Relaxed surfaces of Ga2Mo3O12 (R-3)

Miller indices refer to the conventional cell with roughly a = 9.2 Å, c = 23.0 Å. A slab's termination, or an adsorbate's site, needn't be the most stable one. Unless it was free, the lattice is the bulk crystal's, which may come from another functional.

A (01-12) slab (8 Ga, 12 Mo and 48 O atoms), relaxed in r2SCAN+U with the first 36 atoms held:
68
Lattice="9.0081 0 0 0 9.4603 0 0 0 27.8276" pbc="T T F"
Mo 7.039 0.235 9.424
Mo 6.473 4.936 9.386
O 3.792 7.677 9.795
O 0.24 2.982 9.99
O 7.416 6.116 10.289
O 8.303 8.845 10.292
O 5.77 3.761 10.505
O 5.985 1.008 10.615
Ga 4.504 2.31 10.78
Ga 0 7.122 10.834
O 2.982 3.517 10.876
O 3.264 0.779 10.962
Mo 1.261 3.723 11.23
Mo 3.23 8.495 11.248
O 0.88 5.439 11.318
O 1.565 8.026 11.536
O 8.148 7.355 12.556
O 4.248 8.032 12.619
O 4.76 2.311 12.708
O 0.86 2.988 12.771
O 7.443 2.317 13.791
O 8.128 4.904 14.009
Mo 5.778 1.848 14.079
Mo 7.747 6.62 14.097
O 5.744 0.103 14.365
Ga 0 3.221 14.493
O 6.026 6.827 14.451
Ga 4.504 8.033 14.546
O 3.024 9.335 14.712
O 3.238 6.582 14.821
O 0.705 1.498 15.035
O 1.592 4.227 15.038
O 8.768 7.361 15.337
O 5.216 2.666 15.532
Mo 1.969 0.647 15.903
Mo 2.535 5.407 15.941
O 3.689 2.249 6.088
O 0.357 6.729 6.286
O 3.043 6.575 7.231
O 3.739 9.184 7.36
Mo 3.257 1.459 7.507
Mo 1.319 6.127 7.532
O 1.12 4.323 7.619
O 1.465 1.639 7.766
Ga 0.065 2.844 8.143
Ga 4.416 7.565 8.051
O 7.52 4.096 8.237
O 7.763 1.417 8.307
O 5.317 5.873 8.427
O 6.102 8.52 8.485
O 4.213 2.184 8.837
O 0.779 6.866 9.063
O 8.229 3.48 16.264
O 4.795 8.159 16.49
O 2.906 1.823 16.841
O 3.692 4.47 16.901
O 1.244 8.927 17.021
O 1.49 6.247 17.09
Ga 8.942 7.501 17.184
Ga 4.593 2.781 17.277
O 7.542 8.705 17.56
O 7.892 6.021 17.712
Mo 7.691 4.218 17.795
Mo 5.751 8.886 17.819
O 5.268 1.161 17.965
O 5.967 3.77 18.095
O 8.652 3.611 19.039
O 5.319 8.098 19.239

A (01-12) slab with H2O added as an adsorbate (8 Ga, 2 H, 12 Mo and 49 O atoms), relaxed in r2SCAN+U with the first 20 atoms held:
71
Lattice="9.0081 0 0 0 9.4603 0 0 0 27.8276" pbc="T T F"
O 3.689 2.249 6.088
O 0.357 6.729 6.287
O 3.043 6.575 7.231
O 3.739 9.184 7.361
Mo 3.257 1.459 7.507
Mo 1.319 6.127 7.532
O 1.12 4.323 7.619
O 1.465 1.639 7.766
Ga 0.065 2.844 8.144
Ga 4.416 7.565 8.051
O 7.52 4.096 8.237
O 7.763 1.417 8.308
O 5.317 5.873 8.428
O 6.102 8.52 8.486
O 4.213 2.184 8.838
O 0.779 6.866 9.063
Mo 7.039 0.235 9.425
Mo 6.473 4.936 9.387
O 3.792 7.677 9.796
O 0.24 2.982 9.991
O 7.443 6.071 10.307
O 8.313 8.838 10.26
O 5.69 3.809 10.503
O 5.986 1.005 10.617
Ga 4.487 2.301 10.752
Ga 0.022 7.103 10.789
O 2.955 3.51 10.925
O 3.243 0.766 11.003
Mo 1.243 3.701 11.283
Mo 3.214 8.486 11.273
O 0.871 5.41 11.403
O 1.551 8.016 11.552
O 8.074 7.394 12.461
O 4.77 2.295 12.694
O 4.177 8.044 12.682
O 0.851 2.926 12.809
O 7.423 2.284 13.829
O 8.093 4.885 13.813
Mo 7.691 6.585 13.961
Mo 5.749 1.833 14.091
O 5.733 0.086 14.362
O 5.989 6.78 14.373
Ga 8.969 3.236 14.507
Ga 4.5 8.037 14.635
O 3.24 6.577 14.901
O 3.042 9.395 14.852
O 1.534 4.29 15.053
O 0.713 1.563 15.175
O 8.745 7.311 15.199
O 5.141 2.649 15.535
Mo 1.964 0.682 16.035
Mo 2.493 5.417 16.005
O 8.151 3.592 16.202
O 4.826 8.08 16.539
O 3.684 4.499 16.916
O 2.875 1.834 17.012
Ga 8.931 7.494 17.06
O 1.241 8.899 17.078
O 1.427 6.24 17.163
Ga 4.57 2.789 17.398
O 7.592 8.74 17.46
O 7.81 6.087 17.675
Mo 7.707 4.287 17.771
Mo 5.821 8.87 17.806
O 5.371 1.137 17.887
O 6.023 3.786 18.143
O 8.79 3.716 18.949
H 2.728 3.153 19.219
O 3.687 3.035 19.267
O 5.463 8.132 19.282
H 4.052 3.825 19.686

A (01-12) slab with H2O added as an adsorbate (8 Ga, 2 H, 12 Mo and 49 O atoms), relaxed in r2SCAN+U with the first 20 atoms held:
71
Lattice="9.0081 0 0 0 9.4603 0 0 0 27.8276" pbc="T T F"
O 3.689 2.249 6.088
O 0.357 6.729 6.287
O 3.043 6.575 7.231
O 3.739 9.184 7.361
Mo 3.257 1.459 7.507
Mo 1.319 6.127 7.532
O 1.12 4.323 7.619
O 1.465 1.639 7.766
Ga 0.065 2.844 8.144
Ga 4.416 7.565 8.051
O 7.52 4.096 8.237
O 7.763 1.417 8.308
O 5.317 5.873 8.428
O 6.102 8.52 8.486
O 4.213 2.184 8.838
O 0.779 6.866 9.063
Mo 7.039 0.235 9.425
Mo 6.473 4.936 9.387
O 3.792 7.677 9.796
O 0.24 2.982 9.991
O 7.443 6.072 10.302
O 8.3 8.833 10.279
O 5.688 3.81 10.498
O 5.985 1.008 10.611
Ga 4.481 2.305 10.729
Ga 0.02 7.099 10.798
O 2.949 3.501 10.929
O 3.263 0.755 11.024
Mo 1.239 3.706 11.287
Mo 3.225 8.475 11.286
O 0.879 5.417 11.394
O 1.557 8.018 11.551
O 8.092 7.317 12.486
O 4.806 2.336 12.646
O 4.182 8.021 12.703
O 0.836 2.975 12.827
O 7.466 2.343 13.825
Mo 5.781 1.918 14.046
O 8.148 4.964 14.065
Mo 7.775 6.691 14.084
O 5.688 0.2 14.406
O 6.068 6.963 14.461
Ga 9.007 3.271 14.576
Ga 4.502 8.071 14.662
O 3.015 9.365 14.805
O 3.339 6.548 15.041
O 1.622 4.273 15.058
O 8.926 7.57 15.118
O 0.76 1.573 15.153
O 5.163 2.848 15.428
Mo 2.007 0.701 16.018
Mo 2.471 5.417 16.084
O 8.305 3.455 16.37
O 4.748 8.264 16.601
O 7.516 6.193 16.909
O 2.97 1.854 16.961
O 7.547 9.006 17.046
O 3.547 4.478 17.129
O 1.293 6.243 17.108
Ga 8.9 7.637 17.056
O 1.286 8.976 17.111
Ga 4.6 2.869 17.219
Mo 7.572 4.531 17.588
Mo 5.895 9.069 17.709
O 5.383 1.316 17.959
O 5.94 3.932 18.016
O 8.521 4.636 19.005
O 8.767 7.455 19.07
O 5.975 8.233 19.197
H 8.871 6.506 19.295
H 7.863 7.698 19.357

A (01-12) slab with NH3 added as an adsorbate (8 Ga, 3 H, 12 Mo, 1 N and 48 O atoms), relaxed in r2SCAN+U with the first 20 atoms held:
72
Lattice="9.0081 0 0 0 9.4603 0 0 0 27.8276" pbc="T T F"
O 3.689 2.249 6.088
O 0.357 6.729 6.287
O 3.043 6.575 7.231
O 3.739 9.184 7.361
Mo 3.257 1.459 7.507
Mo 1.319 6.127 7.532
O 1.12 4.323 7.619
O 1.465 1.639 7.766
Ga 0.065 2.844 8.144
Ga 4.416 7.565 8.051
O 7.52 4.096 8.237
O 7.763 1.417 8.308
O 5.317 5.873 8.428
O 6.102 8.52 8.486
O 4.213 2.184 8.838
O 0.779 6.866 9.063
Mo 7.039 0.235 9.425
Mo 6.473 4.936 9.387
O 3.792 7.677 9.796
O 0.24 2.982 9.991
O 7.44 6.072 10.306
O 8.317 8.841 10.257
O 5.683 3.811 10.497
O 5.983 1.002 10.614
Ga 4.477 2.303 10.732
Ga 0.018 7.102 10.786
O 3.243 0.758 11.005
O 2.941 3.494 10.951
Mo 1.228 3.7 11.306
Mo 3.212 8.48 11.277
O 0.871 5.415 11.398
O 1.549 8.018 11.549
O 8.062 7.406 12.446
O 4.811 2.285 12.646
O 4.161 8.041 12.702
O 0.838 2.981 12.858
O 7.469 2.263 13.83
O 8.091 4.911 13.809
Mo 5.789 1.817 14.032
Mo 7.731 6.619 13.97
O 5.729 0.085 14.354
O 6.044 6.834 14.425
Ga 8.933 3.299 14.6
Ga 4.497 8.029 14.645
O 3.309 6.527 14.929
O 3.031 9.407 14.915
O 1.492 4.345 15.148
O 8.863 7.347 15.144
O 0.749 1.653 15.272
O 5.138 2.676 15.433
Mo 1.994 0.74 16.105
Mo 2.524 5.427 16.074
O 8.018 3.696 16.232
O 4.817 8.088 16.557
O 3.674 4.456 16.994
Ga 8.98 7.541 17.006
O 2.951 1.859 17.093
O 1.24 8.977 17.144
Ga 4.652 2.769 17.236
O 1.533 6.353 17.205
O 7.593 8.802 17.304
O 7.886 6.148 17.575
Mo 5.861 8.871 17.779
O 5.35 1.118 17.916
Mo 7.657 4.354 17.873
O 5.967 3.696 18.128
O 8.844 3.646 18.847
O 5.639 8.077 19.267
H 6.393 6.133 19.802
N 6.996 5.326 19.955
H 6.488 4.652 20.515
H 7.793 5.641 20.495

A (01-12) slab with NH3 added as an adsorbate (8 Ga, 3 H, 12 Mo, 1 N and 48 O atoms), relaxed in r2SCAN+U with the first 20 atoms held:
72
Lattice="9.0081 0 0 0 9.4603 0 0 0 27.8276" pbc="T T F"
O 3.689 2.249 6.088
O 0.357 6.729 6.287
O 3.043 6.575 7.231
O 3.739 9.184 7.361
Mo 3.257 1.459 7.507
Mo 1.319 6.127 7.532
O 1.12 4.323 7.619
O 1.465 1.639 7.766
Ga 0.065 2.844 8.144
Ga 4.416 7.565 8.051
O 7.52 4.096 8.237
O 7.763 1.417 8.308
O 5.317 5.873 8.428
O 6.102 8.52 8.486
O 4.213 2.184 8.838
O 0.779 6.866 9.063
Mo 7.039 0.235 9.425
Mo 6.473 4.936 9.387
O 3.792 7.677 9.796
O 0.24 2.982 9.991
O 7.445 6.071 10.303
O 8.314 8.838 10.259
O 5.691 3.81 10.505
O 5.989 1.007 10.619
Ga 4.491 2.302 10.759
Ga 0.024 7.103 10.789
O 2.955 3.507 10.926
O 3.253 0.764 11.013
Mo 1.244 3.699 11.283
Mo 3.219 8.483 11.275
O 0.871 5.408 11.405
O 1.555 8.013 11.556
O 8.073 7.388 12.456
O 4.77 2.306 12.709
O 4.195 8.027 12.67
O 0.847 2.919 12.804
O 7.42 2.3 13.842
O 8.127 4.896 13.847
Mo 7.706 6.594 13.967
Mo 5.749 1.837 14.106
O 5.732 0.086 14.358
O 6.002 6.776 14.383
Ga 8.986 3.225 14.512
Ga 4.511 8.028 14.623
O 3.029 9.349 14.821
O 3.259 6.558 14.887
O 1.579 4.25 15.043
O 0.705 1.521 15.145
O 8.754 7.355 15.191
O 5.154 2.631 15.568
Mo 1.959 0.648 16.006
Mo 2.516 5.398 15.992
O 8.22 3.565 16.223
O 4.828 8.085 16.536
O 3.713 4.509 16.925
O 2.881 1.805 16.952
O 1.43 6.22 17.133
Ga 8.936 7.489 17.052
O 1.248 8.886 17.089
Ga 4.566 2.795 17.44
O 7.591 8.733 17.482
O 7.818 6.084 17.655
Mo 7.755 4.28 17.777
Mo 5.82 8.852 17.815
O 5.361 1.116 17.935
O 6.084 3.755 18.14
O 8.831 3.742 18.981
H 2.659 3.111 19.223
N 3.667 3 19.288
O 5.451 8.105 19.288
H 3.863 2.173 19.843
H 4.056 3.806 19.766

A (01-12) slab with NH3 added as an adsorbate (8 Ga, 3 H, 12 Mo, 1 N and 48 O atoms), relaxed in r2SCAN+U with the first 20 atoms held:
72
Lattice="9.0081 0 0 0 9.4603 0 0 0 27.8276" pbc="T T F"
O 3.689 2.249 6.088
O 0.357 6.729 6.287
O 3.043 6.575 7.231
O 3.739 9.184 7.361
Mo 3.257 1.459 7.507
Mo 1.319 6.127 7.532
O 1.12 4.323 7.619
O 1.465 1.639 7.766
Ga 0.065 2.844 8.144
Ga 4.416 7.565 8.051
O 7.52 4.096 8.237
O 7.763 1.417 8.308
O 5.317 5.873 8.428
O 6.102 8.52 8.486
O 4.213 2.184 8.838
O 0.779 6.866 9.063
Mo 7.039 0.235 9.425
Mo 6.473 4.936 9.387
O 3.792 7.677 9.796
O 0.24 2.982 9.991
O 7.441 6.072 10.307
O 8.299 8.831 10.28
O 5.688 3.808 10.497
O 5.985 1.008 10.611
Ga 4.479 2.304 10.729
Ga 0.018 7.1 10.801
O 2.951 3.505 10.924
O 3.259 0.755 11.018
Mo 1.24 3.707 11.284
Mo 3.226 8.476 11.284
O 0.877 5.417 11.395
O 1.559 8.015 11.552
O 8.109 7.332 12.502
O 4.793 2.325 12.648
O 4.193 8.019 12.692
O 0.839 2.969 12.821
O 7.46 2.334 13.793
Mo 5.781 1.901 14.038
O 8.16 4.963 14.063
Mo 7.776 6.687 14.09
O 5.687 0.184 14.402
O 6.066 6.937 14.468
Ga 8.998 3.255 14.563
Ga 4.495 8.051 14.649
O 2.998 9.34 14.788
O 3.338 6.516 14.988
O 0.733 1.542 15.129
O 1.622 4.233 15.062
O 8.882 7.553 15.178
O 5.182 2.83 15.428
Mo 1.991 0.688 15.995
Mo 2.489 5.392 16.057
O 8.273 3.431 16.341
O 4.715 8.231 16.585
O 2.948 1.861 16.916
O 7.534 6.157 17.045
O 3.58 4.475 17.112
O 1.332 6.23 17.085
Ga 8.885 7.613 17.122
O 1.278 8.982 17.119
O 7.507 8.973 17.122
Ga 4.598 2.853 17.209
Mo 7.586 4.459 17.626
Mo 5.833 9.032 17.729
O 5.318 1.283 17.964
O 5.947 3.87 18.052
O 8.571 4.437 19.017
N 8.894 7.465 19.158
O 5.821 8.221 19.227
H 0.066 6.496 19.422
H 7.982 7.725 19.532
H 0.595 8.059 19.572

A (01-12) slab (8 Ga, 12 Mo and 48 O atoms), relaxed in r2SCAN+U with the first 20 atoms held:
68
Lattice="9.0081 0 0 0 9.4603 0 0 0 27.8276" pbc="T T F"
O 3.689 2.249 6.088
O 0.357 6.729 6.287
O 3.043 6.575 7.231
O 3.739 9.184 7.361
Mo 3.257 1.459 7.507
Mo 1.319 6.127 7.532
O 1.12 4.323 7.619
O 1.465 1.639 7.766
Ga 0.065 2.844 8.144
Ga 4.416 7.565 8.051
O 7.52 4.096 8.237
O 7.763 1.417 8.308
O 5.317 5.873 8.428
O 6.102 8.52 8.486
O 4.213 2.184 8.838
O 0.779 6.866 9.063
Mo 7.039 0.235 9.425
Mo 6.473 4.936 9.387
O 3.792 7.677 9.796
O 0.24 2.982 9.991
O 7.441 6.072 10.308
O 8.311 8.838 10.263
O 5.687 3.809 10.497
O 5.985 1.004 10.615
Ga 4.481 2.301 10.734
Ga 0.017 7.102 10.791
O 2.948 3.505 10.927
O 3.25 0.756 11.014
Mo 1.238 3.704 11.29
Mo 3.214 8.477 11.281
O 0.87 5.414 11.4
O 1.547 8.017 11.547
O 8.07 7.388 12.464
O 4.804 2.305 12.649
O 4.152 8.028 12.709
O 0.854 2.962 12.832
O 7.467 2.291 13.805
O 8.104 4.92 13.884
Mo 5.79 1.843 14.033
Mo 7.703 6.624 13.991
O 5.75 0.107 14.327
O 5.999 6.819 14.403
Ga 8.98 3.264 14.556
Ga 4.506 8.056 14.667
O 3.067 9.419 14.877
O 3.28 6.582 15.028
O 1.527 4.34 15.09
O 0.772 1.609 15.214
O 8.762 7.402 15.195
O 5.155 2.709 15.442
Mo 2.009 0.713 16.077
Mo 2.47 5.43 16.097
O 8.142 3.557 16.248
O 4.874 8.178 16.559
O 3.602 4.452 17.03
O 2.946 1.842 17.07
Ga 8.914 7.542 17.069
O 1.264 8.927 17.089
Ga 4.624 2.811 17.248
O 1.381 6.271 17.215
O 7.724 6.141 17.548
O 7.625 8.817 17.514
Mo 7.62 4.347 17.761
Mo 5.851 8.954 17.846
O 5.394 1.23 17.927
O 5.925 3.847 18.106
O 8.633 3.861 19.017
O 5.477 8.213 19.31
